Relaxed structures from a DFT study of a free-standing 0.31 nm thick (111) film of CoSi2 (Fm-3m); 3 atomic layers, both faces Si-terminated and cut 0.77 Å above the next Co layer

They can include metastable forms, forms that only their symmetry keeps from distorting, and reference structures, such as a clean host or a free molecule. Many lattices were held, and may come from another functional.

A film (1 Co and 2 Si atoms), relaxed in PBEsol:
3
Lattice="3.757 0 0 1.8785 3.2536 0 0 0 16.5" pbc="T T F"
Si 3.757 2.169 7.629
Co 1.878 1.085 8.25
Si 0 0 8.871

A film (1 Co and 2 Si atoms), relaxed in r2SCAN:
3
Lattice="3.757 0 0 1.8785 3.2536 0 0 0 16.5" pbc="T T F"
Si 3.757 2.169 7.652
Co 1.878 1.085 8.25
Si 0 0 8.848
